Relaxed surfaces of CdZn4Te5 (P3m1)

Miller indices refer to the conventional cell with roughly a = 4.4 Å, c = 36.5 Å. A slab's termination, or an adsorbate's site, needn't be the most stable one. Unless it was free, the lattice is the bulk crystal's, which may come from another functional.

A (11-20) slab (10 Cd, 50 Te and 40 Zn atoms), relaxed in r2SCAN+rVV10:
100
Lattice="7.5171 0 0 0 35.9829 0 0 0 23.06" pbc="T T F"
Te 2.7 6.261 6.698
Te 2.712 34.819 6.703
Te 7.407 2.826 7.021
Te 7.397 10.238 7.048
Te 2.591 13.728 7.1
Te 7.418 17.244 7.108
Te 2.589 20.778 7.109
Te 7.429 24.321 7.109
Te 2.606 27.847 7.1
Te 7.431 31.369 7.083
Cd 0.474 0.189 7.51
Cd 0.452 7.593 7.524
Zn 2.11 3.955 7.667
Zn 2.132 32.517 7.691
Zn 2.081 11.319 7.799
Zn 0.391 14.83 7.816
Zn 2.093 18.365 7.818
Zn 0.4 21.907 7.818
Zn 2.106 25.439 7.816
Zn 0.413 28.965 7.805
Cd 3.665 7.245 9.14
Cd 3.667 35.873 9.12
Te 6.274 6.213 9.233
Te 6.279 34.841 9.239
Te 3.73 2.742 9.334
Zn 6.293 3.545 9.281
Zn 6.296 10.961 9.314
Zn 3.693 14.521 9.337
Zn 6.316 18.061 9.337
Zn 3.696 21.6 9.334
Zn 6.322 25.147 9.333
Zn 3.699 28.695 9.322
Zn 6.318 32.185 9.305
Te 3.754 10.089 9.366
Te 6.217 13.633 9.39
Te 3.788 17.183 9.396
Te 6.223 20.723 9.395
Te 3.797 24.262 9.397
Te 6.228 27.808 9.393
Te 3.772 31.362 9.371
Te 7.469 2.746 11.53
Zn 2.483 3.565 11.53
Te 2.551 6.222 11.53
Cd 7.46 7.267 11.53
Te 7.488 10.099 11.53
Zn 2.492 10.952 11.53
Te 2.489 13.621 11.53
Zn 7.496 14.509 11.53
Te 0.004 17.172 11.53
Zn 2.51 18.065 11.53
Te 2.489 20.723 11.53
Zn 7.498 21.611 11.53
Te 0.012 24.27 11.53
Zn 2.522 25.157 11.53
Te 2.502 27.817 11.53
Zn 7.506 28.696 11.53
Te 7.512 31.355 11.53
Zn 2.509 32.227 11.53
Te 2.562 34.876 11.53
Cd 7.467 35.902 11.53
Te 3.73 2.742 13.726
Te 3.754 10.089 13.694
Zn 6.296 10.961 13.746
Te 6.217 13.633 13.67
Zn 3.693 14.521 13.723
Te 3.788 17.183 13.664
Zn 6.316 18.061 13.723
Te 6.223 20.723 13.665
Zn 3.696 21.6 13.726
Te 3.797 24.262 13.663
Zn 6.322 25.147 13.727
Te 6.228 27.808 13.667
Zn 3.699 28.695 13.738
Te 3.772 31.362 13.689
Zn 6.293 3.545 13.779
Te 6.274 6.213 13.827
Zn 6.318 32.185 13.755
Te 6.279 34.841 13.821
Cd 3.665 7.245 13.92
Cd 3.667 35.873 13.94
Zn 0.391 14.83 15.244
Zn 2.093 18.365 15.242
Zn 0.4 21.907 15.242
Zn 2.106 25.439 15.244
Zn 2.081 11.319 15.261
Zn 0.413 28.965 15.255
Zn 2.11 3.955 15.393
Zn 2.132 32.517 15.369
Cd 0.474 0.189 15.55
Cd 0.452 7.593 15.536
Te 7.407 2.826 16.039
Te 7.397 10.238 16.012
Te 2.591 13.728 15.96
Te 7.418 17.244 15.952
Te 2.589 20.778 15.951
Te 7.429 24.321 15.951
Te 2.606 27.847 15.96
Te 7.431 31.369 15.977
Te 2.7 6.261 16.362
Te 2.712 34.819 16.357

A (10-10) slab (6 Cd, 30 Te and 24 Zn atoms), relaxed in r2SCAN+rVV10 with the first 20 atoms held:
60
Lattice="4.34 0 0 0 35.9829 0 0 0 23.15" pbc="T T F"
Cd 2.17 0.005 10.949
Te 2.17 2.807 10.949
Cd 2.17 7.465 10.949
Te 2.17 10.266 10.949
Zn 2.17 14.645 10.949
Te 2.17 17.285 10.949
Zn 2.17 21.666 10.949
Te 2.17 24.307 10.949
Zn 2.17 28.687 10.949
Te 2.17 31.327 10.949
Zn 0 3.664 12.201
Te 0 6.294 12.201
Zn 0 11.133 12.201
Te 0 13.774 12.201
Zn 0 18.156 12.201
Te 0 20.796 12.201
Zn 0 25.176 12.201
Te 0 27.817 12.201
Zn 0 32.188 12.201
Te 0 34.818 12.201
Te 0 3.048 7.027
Te 0 10.507 7.019
Te 0 17.446 7.058
Te 0 24.462 7.061
Te 0 31.49 7.068
Cd 0 0.446 7.712
Cd 0 7.908 7.709
Zn 0 15.071 7.872
Zn 0 22.085 7.87
Zn 0 29.111 7.873
Te 2.17 6.344 8.331
Te 2.17 34.859 8.326
Zn 2.17 3.605 8.404
Zn 2.17 11.042 8.405
Zn 2.17 18.063 8.413
Zn 2.17 25.086 8.414
Zn 2.17 32.13 8.412
Te 2.17 13.768 8.458
Te 2.17 20.78 8.455
Te 2.17 27.803 8.453
Te 0 2.75 14.695
Te 0 10.112 14.668
Zn 0 14.504 14.747
Te 0 17.233 14.694
Zn 0 21.572 14.737
Te 0 24.297 14.7
Zn 0 28.653 14.727
Te 0 31.389 14.718
Cd 0 7.161 14.883
Cd 0 35.779 14.86
Zn 2.17 11.437 15.259
Zn 2.17 18.546 15.278
Zn 2.17 25.619 15.267
Zn 2.17 4.066 15.368
Zn 2.17 32.705 15.37
Te 2.17 13.823 16.069
Te 2.17 20.929 16.08
Te 2.17 28.003 16.068
Te 2.17 6.352 16.437
Te 2.17 34.993 16.429

A (11-21) slab (10 Cd, 50 Te and 40 Zn atoms), relaxed in r2SCAN+rVV10 with the first 37 atoms held:
100
Lattice="7.5171 0 0 3.7586 36.0483 0 0 0 25.0417" pbc="T T F"
Te 3.759 31.14 10.624
Zn 6.264 31.999 10.676
Te 6.264 34.624 10.834
Cd 3.759 35.792 10.904
Te 7.517 2.54 11.073
Zn 2.506 3.396 11.125
Te 2.506 6.021 11.283
Cd 7.517 7.19 11.354
Te 7.517 9.986 11.522
Zn 2.506 10.851 11.574
Te 2.506 13.488 11.733
Zn 7.517 14.357 11.786
Te 7.517 16.993 11.945
Zn 2.506 17.862 11.997
Te 2.506 20.497 12.156
Zn 7.517 21.366 12.208
Te 7.517 24.001 12.367
Zn 10.023 24.869 12.42
Te 10.023 27.505 12.579
Zn 7.517 28.374 12.631
Te 7.517 31.009 12.79
Zn 10.023 31.869 12.842
Te 10.023 34.494 13
Cd 7.517 35.661 13.071
Te 3.759 2.41 13.239
Zn 6.264 3.265 13.291
Te 6.264 5.891 13.449
Cd 3.759 7.059 13.52
Te 3.759 9.855 13.688
Zn 6.264 10.721 13.74
Te 6.264 13.357 13.899
Zn 3.759 14.227 13.952
Te 3.759 16.862 14.111
Zn 6.264 17.731 14.163
Te 6.264 20.367 14.322
Zn 3.759 21.235 14.374
Te 3.759 23.871 14.533
Te 7.446 9.938 7.163
Te 2.597 13.746 7.318
Te 7.422 17.296 7.515
Te 2.604 20.807 7.732
Zn 1.895 11.309 7.79
Te 7.415 24.317 7.942
Zn 7.935 14.841 8.085
Te 10.114 27.831 8.145
Zn 2.097 18.354 8.301
Te 7.43 31.386 8.406
Te 10.263 34.89 8.389
Zn 7.926 21.868 8.512
Zn 9.607 25.384 8.718
Te 6.507 6.253 8.834
Te 3.638 2.745 8.852
Zn 7.939 28.932 8.932
Zn 9.639 32.509 9.095
Cd 4.217 0.083 9.217
Zn 6.372 10.919 9.226
Te 3.781 10.178 9.375
Zn 5.832 3.904 9.536
Cd 4.155 7.456 9.526
Te 6.257 13.58 9.613
Zn 3.729 14.425 9.561
Te 3.785 17.091 9.821
Zn 6.311 17.955 9.781
Te 6.235 20.612 10.032
Zn 3.708 21.475 10.001
Te 3.786 24.131 10.238
Zn 6.316 24.994 10.214
Te 6.242 27.649 10.437
Zn 3.705 28.484 10.416
Zn 6.291 24.728 14.614
Te 6.227 27.397 14.718
Zn 3.702 28.273 14.83
Te 3.784 30.953 14.967
Zn 6.349 31.75 15.055
Zn 2.011 10.88 15.331
Te 6.304 34.424 15.292
Te 7.556 2.154 15.362
Cd 11.168 35.315 15.434
Zn 2.543 3.044 15.47
Zn 7.951 14.442 15.548
Te 2.308 5.735 15.583
Cd 7.296 7.091 15.812
Zn 2.069 17.954 15.755
Te 7.291 9.843 16.046
Zn 7.955 21.456 15.969
Te 2.614 13.242 16.131
Zn 9.589 24.96 16.177
Te 7.39 16.8 16.363
Zn 7.925 28.464 16.369
Te 2.638 20.31 16.575
Zn 9.651 32 16.711
Te 7.394 23.812 16.808
Te 10.123 27.323 17.011
Zn 6.103 3.278 17.148
Cd 7.991 35.655 17.097
Te 7.433 30.824 17.246
Cd 4.17 5.775 17.453
Te 3.759 2.293 17.697
Te 10.223 34.255 17.847
Te 6.673 5.576 18.257

A (10-11) slab (6 Cd, 30 Te and 24 Zn atoms), relaxed in r2SCAN+rVV10 with the first 24 atoms held:
60
Lattice="4.34 0 0 2.17 36.1787 0 0 0 26.4281" pbc="T T F"
Te 2.17 27.536 11.034
Cd 2.17 7.034 11.412
Zn 2.17 31.884 11.489
Te 2.17 9.82 11.703
Te 2.17 34.499 11.762
Zn 2.17 14.175 12.158
Zn 4.34 3.124 12.263
Te 2.17 16.801 12.432
Te 4.34 5.739 12.537
Zn 2.17 21.158 12.888
Zn 4.34 10.552 13.039
Te 2.17 23.785 13.162
Te 4.34 13.179 13.314
Zn 2.17 28.141 13.617
Zn 4.34 17.537 13.769
Te 2.17 30.767 13.891
Te 4.34 20.163 14.043
Cd 2.17 35.403 14.375
Zn 4.34 24.52 14.498
Te 4.34 2.011 14.666
Te 4.34 27.145 14.773
Cd 4.34 6.643 15.15
Zn 4.34 31.494 15.227
Te 4.34 9.429 15.441
Te 4.34 2.233 7.366
Te 4.34 10.387 7.819
Zn 2.17 3.3 8.058
Cd 4.34 7.691 8.214
Te 4.34 17.343 8.578
Te 2.17 6.079 8.691
Zn 4.34 14.887 9.148
Zn 2.17 10.792 9.216
Te 4.34 24.343 9.314
Te 2.17 13.532 9.599
Zn 4.34 21.889 9.874
Zn 2.17 17.811 9.979
Te 4.34 31.354 10.089
Te 2.17 20.53 10.321
Zn 4.34 28.903 10.606
Zn 2.17 24.822 10.716
Te 2.17 2.604 10.912
Cd 4.34 36.101 10.989
Zn 2.17 3.318 15.421
Te 4.34 34.13 15.657
Zn 4.34 13.677 15.907
Zn 2.17 10.659 16.169
Te 4.34 16.395 16.159
Te 2.17 5.535 16.603
Zn 4.34 20.64 16.642
Zn 2.17 17.623 16.879
Te 4.34 23.369 16.885
Te 2.17 12.942 17.211
Zn 4.34 27.584 17.375
Zn 2.17 24.586 17.612
Te 4.34 30.336 17.638
Te 2.17 19.908 17.936
Cd 4.34 34.046 18.393
Zn 2.17 31.418 18.587
Te 2.17 26.874 18.675
Te 2.17 33.533 20.022
